Relaxed surfaces of SrZnAu4 (P-6m2)

Miller indices refer to the conventional cell with roughly a = 5.6 Å, c = 4.4 Å. A slab's termination, or an adsorbate's site, needn't be the most stable one. Unless it was free, the lattice is the bulk crystal's, which may come from another functional.

A (10-11) slab (40 Au, 10 Sr and 10 Zn atoms), relaxed in r2SCAN with the first 32 atoms held:
60
Lattice="7.2212 0 0 2.5953 10.5934 0 0 0 31.7716" pbc="T T F"
Au 0.282 0.123 12.066
Au 5.191 5.42 12.066
Au 1.58 2.306 13.144
Au 7.674 4.888 13.144
Au 6.488 7.603 13.144
Au 5.361 10.185 13.144
Sr 5.191 2.267 13.157
Sr 2.878 7.563 13.157
Zn 2.878 4.41 14.249
Zn 7.786 9.707 14.249
Au 0.395 0.172 14.822
Au 5.303 5.469 14.822
Au 2.878 1.257 15.34
Au 7.786 6.553 15.34
Au 5.361 0.725 16.418
Au 4.175 3.439 16.418
Sr 7.786 3.4 16.432
Au 3.048 6.021 16.418
Sr 5.473 8.697 16.432
Au 9.084 8.736 16.418
Zn 0.565 0.247 17.523
Zn 5.473 5.543 17.523
Au 2.99 1.306 18.096
Au 7.898 6.602 18.096
Au 5.473 2.39 18.614
Au 3.16 7.687 18.614
Au 0.735 1.858 19.692
Sr 3.16 4.533 19.706
Au 6.771 4.573 19.692
Au 5.643 7.155 19.692
Sr 8.068 9.83 19.706
Au 4.458 9.869 19.692
Zn 2.558 7.414 7.98
Au 5.246 8.627 8.426
Au 7.842 9.104 8.43
Au 7.508 3.175 8.617
Au 2.402 4.818 8.561
Sr 2.694 1.166 9.578
Au 6.053 1.097 9.815
Sr 7.275 6.344 9.796
Au 2.941 9.288 9.787
Au 4.951 3.584 9.992
Au 3.969 6.544 9.961
Zn 7.44 3.17 11.115
Zn 5.159 8.638 11.057
Au 7.607 9.622 11.437
Au 2.666 4.334 11.462
Zn 3.179 1.385 20.698
Zn 8.063 6.674 20.753
Au 3.45 7.861 21.342
Au 5.686 2.355 21.4
Au 8.045 3.554 21.993
Au 4.427 0.214 22.609
Au 3.411 3.134 22.645
Sr 0.714 0.387 22.819
Au 2.262 5.685 22.801
Au 8.171 8.318 22.788
Sr 5.704 5.585 22.862
Au 5.494 8.703 23.439
Zn 3.234 7.753 23.947

A (11-22) slab (24 Au, 6 Sr and 6 Zn atoms), relaxed in r2SCAN with the first 14 atoms held:
36
Lattice="7.2212 0 0 0 10.0107 0 0 0 25.7514" pbc="T T F"
Au 5.078 2.482 11.122
Au 5.02 7.487 11.165
Zn 0.282 1.668 12.009
Sr 0.282 5.005 12.009
Au 3.893 5.047 12.009
Au 0.282 8.342 12.009
Au 2.708 2.482 12.897
Au 2.765 7.487 12.854
Au 1.58 0.042 13.742
Sr 5.191 0 13.742
Au 5.191 3.337 13.742
Zn 5.191 6.674 13.742
Au 0.452 2.482 14.586
Au 0.395 7.487 14.63
Au 2.63 7.405 8.055
Au 4.831 8.865 8.442
Sr 5.066 5.262 8.616
Zn 4.983 1.5 8.661
Au 1.213 5.07 8.88
Au 2.972 2.995 9.325
Au 0.058 7.502 9.34
Au 0.175 2.67 9.48
Au 6.472 0.095 10.227
Sr 2.501 10 10.194
Zn 2.565 6.652 10.434
Zn 2.908 1.647 15.317
Au 6.222 5.1 15.524
Sr 2.972 4.995 15.557
Au 5.298 7.675 16.271
Au 5.415 2.496 16.411
Au 2.501 8.001 16.427
Au 4.26 0.065 16.871
Sr 0.407 0.257 17.135
Zn 0.49 6.505 17.09
Au 0.642 3.859 17.31
Au 2.842 2.4 17.696
